Relaxed structures from a DFT study of these cases:
- interstitial Cl in Ni3Al (Pm-3m)
- a neutral Al vacancy in Ni3Al (Pm-3m)
- Cl trapped at a vacancy of Al in Ni3Al (Pm-3m)
- a neutral Ni vacancy in Ni3Al (Pm-3m)
- Cl trapped at a vacancy of Ni in Ni3Al (Pm-3m)
- Cl migration by the interstitial mechanism in Ni3Al (Pm-3m)

They can include metastable forms, forms that only their symmetry keeps from distorting, and reference structures, such as a clean host or a free molecule. Many lattices were held, and may come from another functional. Learned potentials proposed many of the starting structures, and made any amorphous part.

A supercell (27 Al, 1 Cl and 81 Ni atoms), relaxed in r2SCAN:
109
Lattice="10.5702 0 0 0 10.5702 0 0 0 10.5702" pbc="T T T"
Ni 10.201 1.615 1.613
Ni 1.906 3.895 1.613
Ni 3.634 1.753 1.755
Ni 7.048 1.762 1.764
Ni 5.291 3.545 1.767
Ni 8.793 3.547 1.753
Ni 7.043 5.297 1.763
Ni 10.545 5.299 1.754
Ni 3.622 5.387 1.761
Ni 1.761 7.041 1.764
Ni 8.795 7.047 1.763
Ni 5.316 7.067 1.765
Ni 3.54 8.787 1.762
Ni 7.026 8.776 1.764
Ni 10.548 8.801 1.767
Ni 1.769 10.461 1.757
Ni 8.704 10.473 1.761
Ni 5.306 10.553 1.763
Cl 1.556 1.97 1.973
Ni 5.29 1.765 3.547
Ni 8.794 1.752 3.548
Al 7.044 3.529 3.531
Ni 1.771 5.298 3.548
Ni 5.311 5.31 3.542
Ni 8.795 5.296 3.53
Al 7.054 7.037 3.537
Al 10.563 7.048 3.531
Al 3.533 7.061 3.545
Ni 1.758 8.802 3.547
Ni 5.312 8.78 3.541
Ni 8.782 8.78 3.542
Al 7.031 10.559 3.545
Al 3.591 3.588 3.59
Al 10.517 3.575 3.577
Al 3.614 10.479 3.583
Al 10.503 10.5 3.591
Ni 1.91 1.61 3.898
Ni 7.044 1.761 5.298
Ni 10.546 1.752 5.299
Ni 1.771 3.546 5.299
Ni 5.312 3.54 5.312
Ni 8.796 3.528 5.297
Ni 3.538 5.306 5.307
Ni 7.054 5.29 5.292
Ni 10.566 5.296 5.298
Ni 1.762 7.047 5.298
Ni 5.301 7.042 5.298
Ni 8.802 7.037 5.292
Ni 3.543 8.778 5.317
Ni 7.048 8.791 5.298
Ni 10.554 8.78 5.312
Ni 5.313 10.551 5.317
Ni 8.786 10.556 5.307
Ni 3.623 1.76 5.392
Ni 1.763 10.469 5.392
Ni 1.76 1.762 7.043
Ni 8.796 1.761 7.048
Al 7.055 3.535 7.039
Al 10.563 3.529 7.049
Ni 1.762 5.297 7.048
Ni 5.301 5.297 7.044
Ni 8.802 5.29 7.038
Al 3.536 7.045 7.048
Al 7.051 7.041 7.043
Al 10.558 7.038 7.039
Ni 8.795 8.791 7.044
Al 7.047 10.557 7.048
Ni 5.317 1.763 7.069
Al 3.533 3.544 7.063
Ni 1.761 8.775 7.07
Ni 5.298 8.794 7.052
Al 3.546 10.547 7.069
Al 10.548 10.559 7.063
Ni 3.541 1.761 8.787
Ni 7.026 1.763 8.777
Ni 10.548 1.765 8.802
Ni 1.758 3.546 8.803
Ni 5.312 3.539 8.782
Ni 8.782 3.541 8.781
Ni 3.543 5.315 8.78
Ni 7.048 5.297 8.793
Ni 10.554 5.311 8.781
Ni 5.298 7.05 8.795
Ni 8.795 7.043 8.793
Ni 1.761 7.068 8.777
Ni 3.536 8.796 8.797
Ni 7.041 8.794 8.796
Ni 10.555 8.78 8.782
Ni 1.762 10.553 8.787
Ni 5.298 10.559 8.797
Ni 8.777 10.551 8.781
Ni 1.768 1.754 10.46
Ni 8.703 1.76 10.474
Al 3.613 3.581 10.482
Al 10.503 3.59 10.501
Ni 1.763 5.39 10.472
Al 3.546 7.067 10.549
Al 3.562 10.53 10.531
Al 7.026 10.547 10.549
Al 10.512 10.48 10.482
Ni 5.306 1.761 10.555
Al 7.031 3.544 10.561
Ni 5.313 5.315 10.553
Ni 8.785 5.306 10.557
Al 7.046 7.046 10.559
Al 10.549 7.062 10.56
Ni 1.762 8.786 10.556
Ni 5.298 8.796 10.561
Ni 8.777 8.779 10.553

A supercell (27 Al, 1 Cl and 81 Ni atoms), relaxed in r2SCAN:
109
Lattice="10.5702 0 0 0 10.5702 0 0 0 10.5702" pbc="T T T"
Ni 5.276 1.762 0.001
Ni 8.816 1.761 0.002
Al 7.046 3.529 0.004
Ni 1.761 5.277 0.001
Al 3.528 7.047 0.004
Al 7.046 7.047 0.006
Al 10.564 7.046 0.004
Ni 1.761 8.817 0.002
Ni 8.789 8.789 -0.001
Al 7.045 10.565 0.004
Cl 1.76 1.761 1.211
Ni 7.045 1.762 1.762
Ni 5.296 3.544 1.766
Ni 8.796 3.545 1.766
Ni 3.544 5.296 1.766
Ni 7.045 5.294 1.764
Ni 10.55 5.296 1.766
Ni 1.761 7.045 1.762
Ni 5.294 7.046 1.764
Ni 8.798 7.046 1.764
Ni 3.544 8.796 1.766
Ni 7.045 8.799 1.764
Ni 10.55 8.797 1.766
Ni 5.295 10.551 1.766
Ni 8.796 10.55 1.766
Ni 3.687 1.763 1.909
Ni 10.404 1.763 1.91
Ni 1.762 3.688 1.909
Ni 1.763 10.405 1.91
Al 7.046 3.541 3.524
Ni 5.3 5.3 3.529
Ni 8.792 5.3 3.53
Al 3.541 7.046 3.524
Al 7.046 7.047 3.519
Al 10.552 7.047 3.525
Ni 5.3 8.793 3.529
Ni 8.792 8.793 3.53
Al 7.046 10.552 3.525
Ni 1.762 1.762 3.644
Ni 5.337 1.762 3.572
Ni 8.754 1.762 3.572
Al 3.568 3.569 3.607
Al 10.524 3.569 3.607
Ni 1.761 5.338 3.572
Ni 1.762 8.755 3.572
Al 3.569 10.525 3.607
Al 10.524 10.525 3.607
Ni 3.537 1.762 5.323
Ni 7.045 1.762 5.286
Ni 10.558 1.762 5.323
Ni 1.762 3.538 5.323
Ni 5.311 3.542 5.297
Ni 8.78 3.542 5.296
Ni 3.541 5.312 5.297
Ni 7.045 5.3 5.282
Ni 10.553 5.313 5.297
Ni 1.762 7.046 5.286
Ni 5.299 7.046 5.282
Ni 8.793 7.046 5.282
Ni 3.542 8.781 5.297
Ni 7.045 8.793 5.282
Ni 10.553 8.781 5.297
Ni 1.762 10.558 5.323
Ni 5.312 10.553 5.297
Ni 8.78 10.554 5.297
Ni 5.346 1.762 7.01
Ni 8.746 1.762 7.009
Al 7.046 3.546 7.04
Al 3.556 3.556 7.027
Al 10.537 3.556 7.026
Ni 1.761 5.347 7.01
Ni 5.305 5.305 7.04
Ni 8.787 5.305 7.04
Al 3.545 7.047 7.04
Al 7.046 7.047 7.042
Al 10.547 7.047 7.04
Ni 1.761 8.747 7.01
Ni 5.305 8.787 7.04
Ni 8.787 8.788 7.04
Al 3.555 10.538 7.026
Al 7.046 10.548 7.04
Al 10.537 10.538 7.026
Ni 1.761 1.762 7.158
Ni 3.712 1.761 8.706
Ni 10.381 1.762 8.707
Ni 1.761 3.713 8.706
Ni 1.761 10.382 8.707
Ni 7.045 1.761 8.81
Ni 5.33 3.554 8.787
Ni 8.761 3.554 8.787
Ni 3.554 5.331 8.787
Ni 7.045 5.307 8.808
Ni 10.538 5.331 8.787
Ni 1.761 7.046 8.81
Ni 5.306 7.046 8.808
Ni 8.786 7.046 8.808
Ni 3.553 8.762 8.787
Ni 7.045 8.786 8.808
Ni 10.538 8.762 8.788
Ni 5.33 10.539 8.787
Ni 8.761 10.539 8.788
Ni 1.762 1.763 9.794
Al 3.585 3.585 10.491
Al 10.508 3.585 10.492
Al 3.585 10.508 10.492
Al 10.507 10.508 10.492
Ni 5.303 5.303 10.569
Ni 8.789 5.303 10.569
Ni 5.303 8.789 10.569

A supercell (26 Al, 1 Cl and 81 Ni atoms), relaxed in r2SCAN:
108
Lattice="10.5702 0 0 0 10.5702 0 0 0 10.5702" pbc="T T T"
Cl 10.563 0.433 0.004
Ni 1.808 1.786 -0.001
Ni 5.285 1.761 0
Ni 8.759 1.789 0
Al 3.536 3.538 0
Al 7.032 3.539 0
Al -0.001 3.587 0
Ni 1.768 5.296 0
Ni 5.285 5.285 0
Ni 8.801 5.296 0
Al 0 7.043 0
Al 3.534 7.039 0
Al 7.036 7.038 0
Ni 1.793 8.759 0
Ni 5.285 8.802 0
Ni 8.777 8.758 0
Al 3.539 10.557 0
Al 7.029 10.556 0
Ni 5.285 -0.001 1.763
Ni 0 1.789 1.81
Ni 3.528 1.76 1.761
Ni 7.041 1.76 1.761
Ni 1.759 3.534 1.76
Ni 5.285 3.523 1.769
Ni 8.81 3.534 1.76
Ni 0 5.296 1.769
Ni 3.526 5.286 1.769
Ni 7.043 5.286 1.769
Ni 1.767 7.042 1.767
Ni 5.285 7.043 1.767
Ni 8.803 7.042 1.767
Ni 0 8.758 1.793
Ni 3.53 8.804 1.762
Ni 7.04 8.805 1.762
Ni 1.797 10.539 1.796
Ni 8.774 10.538 1.796
Ni 1.761 1.76 3.529
Ni 5.285 1.764 3.524
Ni 8.809 1.76 3.529
Al 0 3.539 3.538
Al 3.523 3.522 3.524
Al 7.046 3.522 3.524
Ni 1.768 5.286 3.526
Ni 5.285 5.282 3.527
Ni 8.801 5.286 3.527
Al 0 7.039 3.534
Al 3.526 7.046 3.527
Al 7.043 7.046 3.527
Ni 1.762 8.804 3.53
Ni 5.285 8.804 3.526
Ni 8.808 8.805 3.53
Al 0 10.556 3.541
Al 3.53 10.569 3.531
Al 7.039 10.569 3.531
Ni 1.763 -0.001 5.285
Ni 8.807 -0.001 5.285
Ni 0 1.761 5.285
Ni 3.523 1.764 5.285
Ni 7.047 1.764 5.285
Ni 1.769 3.523 5.285
Ni 5.285 3.524 5.285
Ni 8.801 3.523 5.285
Ni 0 5.285 5.285
Ni 3.527 5.282 5.285
Ni 7.043 5.282 5.285
Ni 1.766 7.042 5.285
Ni 5.285 7.043 5.285
Ni 8.804 7.043 5.285
Ni 0 8.802 5.285
Ni 3.526 8.804 5.285
Ni 7.044 8.804 5.285
Ni 5.285 10.567 5.285
Ni 1.761 1.76 7.042
Ni 5.285 1.764 7.047
Ni 8.809 1.76 7.042
Al 0 3.538 7.034
Al 3.523 3.522 7.047
Al 7.046 3.522 7.047
Ni 1.768 5.286 7.044
Ni 5.285 5.282 7.043
Ni 8.801 5.286 7.044
Al 0 7.039 7.036
Al 3.526 7.046 7.043
Al 7.043 7.046 7.044
Ni 1.763 8.804 7.04
Ni 5.285 8.804 7.043
Ni 8.808 8.804 7.04
Al 0 10.556 7.03
Al 3.531 10.569 7.039
Al 7.039 10.569 7.039
Ni 5.285 -0.001 8.807
Ni 0 1.785 8.761
Ni 3.528 1.76 8.809
Ni 7.041 1.76 8.809
Ni 1.759 3.533 8.81
Ni 5.285 3.523 8.801
Ni 8.811 3.534 8.811
Ni 0 5.296 8.802
Ni 3.526 5.286 8.802
Ni 7.044 5.286 8.802
Ni 1.767 7.042 8.803
Ni 5.285 7.042 8.804
Ni 8.803 7.042 8.803
Ni 0 8.759 8.777
Ni 3.53 8.804 8.807
Ni 7.04 8.804 8.808
Ni 1.798 10.539 8.772
Ni 8.773 10.538 8.774

A supercell (27 Al, 1 Cl and 80 Ni atoms), relaxed in r2SCAN:
108
Lattice="10.5702 0 0 0 10.5702 0 0 0 10.5702" pbc="T T T"
Cl 1.759 1.759 0.621
Ni 3.585 1.762 1.81
Ni 7.044 1.761 1.751
Ni 10.507 1.761 1.81
Ni 5.296 3.533 1.766
Ni 8.794 3.533 1.765
Ni 1.761 3.585 1.809
Ni 3.533 5.296 1.766
Ni 7.045 5.29 1.77
Ni 10.561 5.296 1.766
Ni 1.761 7.044 1.751
Ni 5.29 7.045 1.77
Ni 8.802 7.045 1.77
Ni 3.533 8.794 1.765
Ni 7.045 8.802 1.77
Ni 10.56 8.794 1.766
Ni 1.761 10.507 1.81
Ni 5.296 10.561 1.766
Ni 8.794 10.56 1.766
Ni 5.296 1.761 3.529
Ni 8.794 1.761 3.529
Al 7.045 3.526 3.529
Ni 1.761 5.296 3.529
Ni 5.289 5.289 3.532
Ni 8.802 5.289 3.531
Al 3.526 7.046 3.529
Al 7.046 7.046 3.529
Al 10.566 7.045 3.529
Ni 1.761 8.794 3.529
Ni 5.289 8.802 3.531
Ni 8.803 8.803 3.531
Al 7.045 10.566 3.529
Ni 1.761 1.762 3.6
Al 3.541 3.541 3.551
Al 10.551 3.541 3.551
Al 3.541 10.551 3.551
Al 10.551 10.551 3.551
Ni 3.534 1.761 5.294
Ni 7.044 1.761 5.285
Ni 10.56 1.761 5.294
Ni 1.761 3.534 5.294
Ni 5.29 3.527 5.29
Ni 8.801 3.526 5.29
Ni 3.526 5.291 5.29
Ni 7.045 5.287 5.285
Ni 10.567 5.291 5.29
Ni 1.761 7.044 5.285
Ni 5.287 7.045 5.285
Ni 8.804 7.045 5.285
Ni 3.526 8.801 5.29
Ni 7.045 8.804 5.285
Ni 10.567 8.801 5.29
Ni 1.761 10.56 5.294
Ni 5.291 10.567 5.29
Ni 8.801 10.567 5.29
Ni 5.292 1.761 7.042
Ni 8.799 1.761 7.042
Al 3.527 3.527 7.04
Al 7.046 3.526 7.038
Al 10.565 3.527 7.04
Ni 1.761 5.293 7.042
Ni 5.287 5.288 7.037
Ni 8.804 5.287 7.037
Al 3.526 7.046 7.038
Al 7.046 7.046 7.036
Al 10.565 7.046 7.038
Ni 1.761 8.799 7.042
Ni 5.287 8.804 7.037
Ni 8.804 8.804 7.037
Al 3.527 10.565 7.04
Al 7.046 10.566 7.038
Al 10.565 10.565 7.039
Ni 1.761 1.761 7.058
Ni 3.532 1.761 8.802
Ni 7.045 1.761 8.801
Ni 10.562 1.761 8.802
Ni 1.761 3.532 8.802
Ni 5.298 3.53 8.788
Ni 8.793 3.529 8.788
Ni 3.53 5.298 8.788
Ni 7.045 5.29 8.79
Ni 10.564 5.298 8.788
Ni 1.761 7.045 8.801
Ni 5.29 7.045 8.79
Ni 8.801 7.045 8.79
Ni 3.529 8.793 8.788
Ni 7.045 8.801 8.79
Ni 10.564 8.793 8.788
Ni 1.761 10.561 8.802
Ni 5.298 10.564 8.788
Ni 8.793 10.564 8.788
Al 3.622 3.622 10.534
Al 10.47 3.622 10.534
Al 3.622 10.47 10.535
Al 10.469 10.469 10.535
Ni 5.27 1.761 10.56
Ni 8.822 1.761 10.56
Al 7.046 3.526 10.563
Ni 1.761 5.27 10.56
Ni 5.314 5.314 10.563
Ni 8.777 5.314 10.563
Al 3.526 7.045 10.563
Al 7.046 7.046 10.564
Al 10.566 7.045 10.563
Ni 1.761 8.821 10.56
Ni 5.314 8.777 10.563
Ni 8.777 8.777 10.564
Al 7.045 10.566 10.563
